Relaxed structures from a DFT study of SiH3(NMe2) adsorbed on bare monoclinic HfO2(001)

They can include metastable forms and reference structures, such as a clean host or a free molecule. Learned potentials proposed many of the starting structures, and made any amorphous part.

A slab (C2H9Hf32NO64Si), relaxed in r2SCAN+rVV10 with the first 24 atoms held:
109
Lattice="10.179 0 0 0 10.3684 0 0 0 31" pbc="T T F"
O 4.043 3.686 5
O 9.132 3.686 5
O 4.043 8.87 5
O 9.132 8.87 5
O 1.29 1.035 5.263
O 6.38 1.035 5.263
O 1.29 6.219 5.263
O 6.38 6.219 5.263
Hf 2.806 4.949 5.895
Hf 7.896 4.949 5.895
Hf 2.806 10.133 5.895
Hf 7.896 10.133 5.895
Hf 0.106 2.399 6.099
Hf 5.196 2.399 6.099
Hf 0.106 7.583 6.099
Hf 5.196 7.583 6.099
O 1.55 3.67 6.667
O 6.64 3.67 6.667
O 1.55 8.854 6.667
O 6.64 8.854 6.667
O 3.633 1.3 6.998
O 8.723 1.3 6.998
O 3.633 6.484 6.998
O 8.723 6.484 6.998
O 3.93 3.972 7.573
O 9.014 3.963 7.603
O 3.926 9.143 7.589
O 9.011 9.154 7.598
O 0.883 1.584 7.97
O 5.969 1.595 7.974
O 0.88 6.766 7.991
O 5.966 6.783 7.985
Hf 2.474 2.802 8.451
Hf 7.548 2.816 8.481
Hf 2.464 7.995 8.473
Hf 7.55 7.997 8.475
Hf 4.765 0.222 8.809
Hf 9.821 0.253 8.812
Hf 4.742 5.423 8.817
Hf 9.841 5.41 8.831
O 1.194 4.112 9.33
O 6.332 4.198 9.293
O 6.316 9.332 9.32
O 1.206 9.351 9.295
O 3.214 1.304 9.702
O 8.285 1.318 9.712
O 3.187 6.495 9.736
O 8.293 6.506 9.739
O 3.595 3.856 10.123
O 8.691 3.876 10.233
O 3.566 9.022 10.194
O 8.667 9.055 10.218
O 5.59 1.016 10.601
O 0.496 1.068 10.633
O 0.464 6.183 10.665
O 5.549 6.212 10.661
Hf 2.043 4.892 11.123
Hf 7.149 4.98 11.122
Hf 2.039 10.126 11.082
Hf 7.138 10.159 11.136
Hf 4.363 2.408 11.399
Hf 9.486 2.428 11.5
Hf 4.267 7.52 11.498
Hf 9.421 7.569 11.455
O 5.964 3.571 11.888
O 0.763 8.841 11.956
O 5.772 8.889 12.003
O 0.816 3.666 12.123
O 2.873 1.238 12.298
O 8.011 1.279 12.32
O 2.782 6.347 12.367
O 7.866 6.526 12.371
O 3.303 3.789 12.732
O 3.107 9.055 12.868
O 8.163 9.144 12.933
O 8.188 4.032 12.955
O 5.299 1.509 13.198
O 0.192 1.564 13.322
O 5.11 6.724 13.312
O 0.077 6.77 13.292
Hf 1.942 2.482 13.771
Hf 6.635 2.881 13.82
Hf 6.601 7.975 13.787
Hf 4.19 0.067 13.927
Hf 1.501 8.081 13.873
Hf 9.014 0.32 14.036
Hf 3.748 5.403 14.086
Hf 8.884 5.629 14.108
O 5.378 4.188 14.625
O 0.292 9.406 14.719
O 1.984 4.305 14.837
O 5.576 9.319 14.787
O 2.955 1.203 14.918
O 7.78 1.586 14.924
O 2.738 6.95 14.939
O 7.664 6.774 15.019
H 9.376 3.938 15.07
H 0.199 5.734 15.553
H 0.698 2.63 15.657
Si 0.625 4.193 15.806
N 0.633 4.302 17.49
H 0.275 6.375 17.565
H 1.069 2.262 17.764
C 0.434 5.534 18.237
C 0.89 3.16 18.354
H 9.744 5.45 18.898
H 1.312 5.752 18.856
H 0.037 2.976 19.016
H 1.771 3.343 18.979

A slab (C2H9Hf32NO64Si), relaxed in r2SCAN+rVV10 with the first 24 atoms held:
109
Lattice="10.179 0 0 0 10.3684 0 0 0 31" pbc="T T F"
O 4.043 3.686 5
O 9.132 3.686 5
O 4.043 8.87 5
O 9.132 8.87 5
O 1.29 1.035 5.263
O 6.38 1.035 5.263
O 1.29 6.219 5.263
O 6.38 6.219 5.263
Hf 2.806 4.949 5.895
Hf 7.896 4.949 5.895
Hf 2.806 10.133 5.895
Hf 7.896 10.133 5.895
Hf 0.106 2.399 6.099
Hf 5.196 2.399 6.099
Hf 0.106 7.583 6.099
Hf 5.196 7.583 6.099
O 1.55 3.67 6.667
O 6.64 3.67 6.667
O 1.55 8.854 6.667
O 6.64 8.854 6.667
O 3.633 1.3 6.998
O 8.723 1.3 6.998
O 3.633 6.484 6.998
O 8.723 6.484 6.998
O 3.92 3.961 7.611
O 9.014 3.964 7.583
O 3.919 9.155 7.603
O 9.014 9.152 7.597
O 0.879 1.599 7.982
O 5.969 1.59 7.981
O 0.872 6.789 7.978
O 5.965 6.783 7.987
Hf 2.451 2.824 8.491
Hf 7.561 2.804 8.464
Hf 2.457 8.002 8.477
Hf 7.543 8.011 8.473
Hf 4.734 0.249 8.819
Hf 9.844 0.238 8.82
Hf 4.755 5.418 8.819
Hf 9.814 5.434 8.8
O 1.225 4.204 9.281
O 6.318 4.158 9.297
O 1.221 9.345 9.322
O 6.301 9.36 9.307
O 3.207 1.329 9.732
O 8.312 1.33 9.713
O 3.199 6.492 9.702
O 8.261 6.514 9.721
O 8.699 3.881 10.19
O 3.573 9.03 10.237
O 8.654 9.054 10.209
O 3.584 3.878 10.262
O 0.506 1.032 10.628
O 5.568 1.029 10.646
O 0.435 6.226 10.613
O 5.531 6.171 10.666
Hf 7.126 4.931 11.112
Hf 2.044 5.05 11.087
Hf 7.109 10.122 11.12
Hf 2.043 10.125 11.152
Hf 9.488 2.418 11.444
Hf 4.349 2.387 11.49
Hf 4.285 7.526 11.507
Hf 9.371 7.557 11.466
O 0.942 3.614 11.952
O 5.947 3.575 11.988
O 0.731 8.839 11.999
O 5.871 8.779 11.982
O 8.001 1.229 12.297
O 7.922 6.375 12.347
O 2.682 6.565 12.267
O 2.886 1.242 12.357
O 8.353 3.84 12.88
O 8.217 9.045 12.921
O 3.113 9.096 12.954
O 3.309 3.904 13.136
O 0.198 1.564 13.236
O 5.279 1.48 13.296
O 5.23 6.63 13.312
O 0.08 6.7 13.254
Hf 6.916 2.565 13.759
Hf 1.562 7.915 13.824
Hf 6.619 7.994 13.85
Hf 1.611 2.852 13.853
Hf 9.219 0.149 13.955
Hf 3.945 0.256 14.054
Hf 9.006 5.433 14.053
Hf 4.409 5.119 14.296
O 6.009 4.023 14.748
O 0.37 4.179 14.663
O 5.41 9.312 14.718
O 0.521 9.403 14.663
O 2.956 6.654 14.822
O 7.972 1.315 14.932
O 7.777 6.724 14.944
O 2.749 1.553 14.964
H 1.019 7.17 15.788
Si 2.327 6.315 16.35
H 5.122 6.972 16.45
N 3.944 5.203 16.482
H 1.446 5.205 16.774
H 3.05 3.329 16.88
H 6.019 5.495 16.887
C 5.067 6.02 16.992
H 4.783 3.411 17.229
C 3.842 3.968 17.268
H 2.662 7.283 17.427
H 4.909 6.27 18.047
H 3.618 4.199 18.316

A slab (C2H9Hf32NO64Si), relaxed in r2SCAN+rVV10 with the first 24 atoms held:
109
Lattice="10.179 0 0 0 10.3684 0 0 0 31" pbc="T T F"
O 4.043 3.686 5
O 9.132 3.686 5
O 4.043 8.87 5
O 9.132 8.87 5
O 1.29 1.035 5.263
O 6.38 1.035 5.263
O 1.29 6.219 5.263
O 6.38 6.219 5.263
Hf 2.806 4.949 5.895
Hf 7.896 4.949 5.895
Hf 2.806 10.133 5.895
Hf 7.896 10.133 5.895
Hf 0.106 2.399 6.099
Hf 5.196 2.399 6.099
Hf 0.106 7.583 6.099
Hf 5.196 7.583 6.099
O 1.55 3.67 6.667
O 6.64 3.67 6.667
O 1.55 8.854 6.667
O 6.64 8.854 6.667
O 3.633 1.3 6.998
O 8.723 1.3 6.998
O 3.633 6.484 6.998
O 8.723 6.484 6.998
O 3.925 3.971 7.595
O 9.014 3.962 7.591
O 3.924 9.15 7.604
O 9.022 9.152 7.57
O 0.873 1.606 7.989
O 5.958 1.601 7.999
O 0.872 6.787 7.982
O 5.964 6.782 7.986
Hf 2.465 2.815 8.472
Hf 7.548 2.821 8.476
Hf 2.464 7.994 8.479
Hf 7.564 7.995 8.455
Hf 4.743 0.233 8.831
Hf 9.835 0.234 8.808
Hf 4.737 5.431 8.818
Hf 9.845 5.412 8.813
O 1.238 4.173 9.293
O 6.309 4.183 9.3
O 6.31 9.346 9.293
O 1.251 9.384 9.277
O 3.186 1.315 9.74
O 8.276 1.313 9.726
O 3.188 6.49 9.72
O 8.292 6.495 9.717
O 8.695 9.041 10.129
O 3.585 3.847 10.21
O 8.654 3.85 10.202
O 3.605 9.047 10.239
O 0.483 6.193 10.619
O 0.443 0.997 10.662
O 5.531 0.995 10.68
O 5.553 6.208 10.661
Hf 7.119 4.943 11.114
Hf 2.065 4.977 11.112
Hf 7.151 10.129 11.089
Hf 2.052 10.15 11.114
Hf 9.438 7.575 11.409
Hf 4.294 2.366 11.484
Hf 9.375 2.351 11.481
Hf 4.39 7.602 11.521
O 0.741 3.665 11.932
O 0.896 8.72 11.886
O 5.874 3.585 11.952
O 5.966 8.802 12.011
O 2.886 6.463 12.345
O 7.928 6.46 12.324
O 7.87 1.22 12.355
O 2.781 1.271 12.371
O 8.376 9.063 12.741
O 3.111 3.945 12.901
O 8.206 3.891 12.89
O 3.171 9.137 13.004
O 0.141 6.713 13.237
O 0.047 1.573 13.297
O 5.277 6.757 13.339
O 5.136 1.524 13.376
Hf 6.648 2.785 13.831
Hf 1.483 2.872 13.785
Hf 6.953 7.893 13.788
Hf 1.618 7.96 13.789
Hf 4.004 5.447 14.03
Hf 9.115 5.362 13.985
Hf 8.993 0.163 14.068
Hf 3.776 0.368 14.154
O 0.486 9.382 14.595
O 5.456 4.139 14.691
O 0.371 4.193 14.745
O 5.502 9.239 14.722
O 7.792 1.549 14.928
O 2.544 1.672 14.947
O 7.845 6.499 14.935
O 2.75 6.681 14.948
H 7.899 9.122 15.109
Si 5.664 9.548 16.326
H 3.024 8.604 16.398
N 4.125 0.055 16.508
H 2.04 10.074 16.658
H 6.709 0.116 16.764
C 2.978 9.574 16.907
H 4.96 1.94 16.984
H 5.664 8.291 17.115
H 3.21 1.809 17.211
C 4.157 1.284 17.324
H 3.002 9.374 17.983
H 4.321 1.041 18.379
